Relaxed structures: monolayer Sb2Te3 on Ta(111)

The learned potential PET-MAD placed the sheet on the contact. DFT then relaxed the sheet and the contact's outer planes.

The sheet on a slab of the contact (Sb18Ta56Te27), relaxed in r2SCAN+rVV10:
101
Lattice="12.7899 0 0 -6.395 11.0764 0 0 0 30.2096" pbc="T T F"
Ta 7.309 1.055 7.085
Ta -0.914 2.637 7.085
Ta 3.654 4.22 7.085
Ta 8.222 5.802 7.085
Ta 0 7.384 7.085
Ta 4.568 8.967 7.085
Ta -3.654 10.549 7.085
Ta 0 0 7.793
Ta 4.568 1.582 7.793
Ta 9.136 3.165 7.793
Ta 0.914 4.747 7.793
Ta 5.481 6.329 7.793
Ta -2.741 7.912 7.793
Ta 1.827 9.494 7.793
Ta 10.049 0.527 8.517
Ta 1.827 2.11 8.517
Ta 6.395 3.692 8.517
Ta -1.827 5.274 8.517
Ta 2.741 6.857 8.517
Ta 7.309 8.439 8.517
Ta -0.914 10.021 8.517
Ta 7.309 1.055 9.588
Ta -0.914 2.637 9.588
Ta 3.654 4.22 9.588
Ta 8.222 5.802 9.588
Ta 0 7.384 9.588
Ta 4.568 8.967 9.588
Ta -3.654 10.549 9.588
Ta 0 0 10.498
Ta 4.568 1.582 10.498
Ta 9.136 3.165 10.498
Ta 0.914 4.747 10.498
Ta 5.481 6.329 10.498
Ta -2.741 7.912 10.498
Ta 1.827 9.494 10.498
Ta 10.049 0.527 11.319
Ta 1.827 2.11 11.319
Ta 6.395 3.692 11.319
Ta -1.827 5.274 11.319
Ta 2.741 6.857 11.319
Ta 7.309 8.439 11.319
Ta -0.914 10.021 11.319
Ta 7.287 1.128 12.111
Ta 3.735 4.175 12.205
Ta -0.829 2.678 12.306
Ta 8.222 5.842 12.273
Ta 0.055 7.385 12.35
Ta 4.523 8.96 12.29
Ta -3.643 10.52 12.361
Ta 9.145 3.187 13.134
Ta -2.719 7.796 13.076
Ta 1.163 4.664 13.223
Ta 1.662 9.76 13.174
Ta 4.586 1.587 13.34
Ta 5.447 6.382 13.279
Ta 6.275 10.947 13.254
Te 1.825 1.666 14.046
Te -1.445 5.487 14.087
Te 2.597 7.256 14.067
Te 7.558 8.442 14.071
Te -1.197 9.771 14.154
Te 7.409 1.318 14.748
Te 11.047 1.974 14.846
Te 7.556 4.841 14.768
Sb 3.874 10.277 14.769
Sb 4.401 4.252 14.921
Te 1.636 4.785 16.052
Sb 4.555 1.767 16.317
Sb 6.085 10.232 16.515
Sb 6.266 7.382 16.742
Sb 1.77 2.21 17.32
Sb -1.304 6.831 17.547
Sb 0.166 9.37 17.583
Sb 9.223 2.423 18.007
Te 0.983 7.19 19.186
Te -3.497 7.341 19.229
Te -1.315 3.573 19.285
Te 7.05 3.658 19.268
Te 4.902 7.317 19.27
Te -1.48 10.89 19.276
Te 2.964 10.966 19.259
Te -5.577 10.967 19.445
Te 2.967 3.568 19.479
Sb 11.397 1.139 21.145
Sb 7.041 8.56 21.146
Sb 7.145 1.179 21.218
Sb -1.515 8.525 21.21
Sb 2.819 1.186 21.324
Sb 9.285 4.798 21.254
Sb 0.716 4.773 21.543
Sb 5.14 4.858 21.496
Sb 2.842 8.608 21.565
Te 9.258 2.356 22.925
Te 5.093 2.368 23.024
Te -1.442 5.994 23.041
Te 7.205 6.033 23.027
Te -3.482 9.612 22.954
Te 5.085 9.73 22.984
Te 0.739 9.822 23.018
Te 0.771 2.336 23.051
Te 2.861 6.078 23.101

The sheet on a slab of the contact (Sb18Ta63Te27), relaxed in r2SCAN+rVV10:
108
Lattice="12.7899 0 0 -6.395 11.0764 0 0 0 30.8595" pbc="T T F"
Ta 10.049 0.527 7.01
Ta 1.827 2.11 7.01
Ta 6.395 3.692 7.01
Ta -1.827 5.274 7.01
Ta 2.741 6.857 7.01
Ta 7.309 8.439 7.01
Ta -0.914 10.021 7.01
Ta 7.309 1.055 7.729
Ta -0.914 2.637 7.729
Ta 3.654 4.22 7.729
Ta 8.222 5.802 7.729
Ta 0 7.384 7.729
Ta 4.568 8.967 7.729
Ta -3.654 10.549 7.729
Ta 0 0 8.453
Ta 4.568 1.582 8.453
Ta 9.136 3.165 8.453
Ta 0.914 4.747 8.453
Ta 5.481 6.329 8.453
Ta -2.741 7.912 8.453
Ta 1.827 9.494 8.453
Ta 10.049 0.527 9.515
Ta 1.827 2.11 9.515
Ta 6.395 3.692 9.515
Ta -1.827 5.274 9.515
Ta 2.741 6.857 9.515
Ta 7.309 8.439 9.515
Ta -0.914 10.021 9.515
Ta 7.309 1.055 10.404
Ta -0.914 2.637 10.404
Ta 3.654 4.22 10.404
Ta 8.222 5.802 10.404
Ta 0 7.384 10.404
Ta 4.568 8.967 10.404
Ta -3.654 10.549 10.404
Ta 0 0 11.274
Ta 4.568 1.582 11.274
Ta 9.136 3.165 11.274
Ta 0.914 4.747 11.274
Ta 5.481 6.329 11.274
Ta -2.741 7.912 11.274
Ta 1.827 9.494 11.274
Ta 10.049 0.527 12.183
Ta 1.827 2.11 12.183
Ta 6.395 3.692 12.183
Ta -1.827 5.274 12.183
Ta 2.741 6.857 12.183
Ta 7.309 8.439 12.183
Ta -0.914 10.021 12.183
Ta 7.397 1.006 13.058
Ta -0.912 2.707 13.09
Ta 8.152 5.736 13.149
Ta 4.51 9.048 13.051
Ta 3.62 4.205 13.158
Ta 0.036 7.345 13.207
Ta -3.566 10.539 13.153
Ta -2.919 7.815 13.93
Ta -6.221 11.068 13.924
Ta 4.821 1.512 13.958
Ta 0.897 4.569 14.037
Ta 5.431 6.543 13.963
Ta 8.97 3.134 14.075
Ta 1.83 9.561 14.07
Te 10.624 1.048 14.943
Te 2.25 1.97 14.944
Te -1.747 5.311 14.922
Te 2.626 6.563 14.945
Te 5.838 4.025 14.988
Te -1.054 9.548 14.957
Te 5.287 8.945 15.621
Te 7.86 6.764 15.721
Sb -4.422 9.726 15.767
Sb 7.048 1.195 15.855
Sb 0.353 3.758 16.919
Te 1.814 9.814 16.89
Sb 8.695 3.268 16.988
Sb 0.561 6.471 17.782
Sb 9.917 0.898 18.274
Sb 2.991 3.761 18.268
Sb -2.118 7.334 18.457
Sb 5.758 7.53 18.835
Te 3.503 1.521 19.871
Te -4.893 8.939 20.02
Te -0.535 1.511 20.142
Te -2.714 5.138 20.114
Te -0.611 9.034 20.121
Te 7.904 1.408 20.177
Te 5.882 5.047 20.158
Te 1.542 5.304 20.2
Te 3.627 8.818 20.166
Sb 10.127 2.578 22.008
Sb 1.541 2.657 22.003
Sb 7.876 6.357 21.989
Sb 5.847 10.118 21.974
Sb -0.722 6.42 22.146
Sb 3.768 6.479 22.228
Sb -2.688 10.068 22.153
Sb 5.724 2.754 22.303
Sb 1.614 10.105 22.291
Te -0.6 3.987 23.715
Te 7.911 3.959 23.749
Te 1.504 0.346 23.757
Te 10.103 0.289 23.816
Te -2.765 7.729 23.797
Te 5.868 7.681 23.831
Te 5.792 0.196 23.856
Te 3.678 3.9 23.884
Te 1.564 7.579 23.86
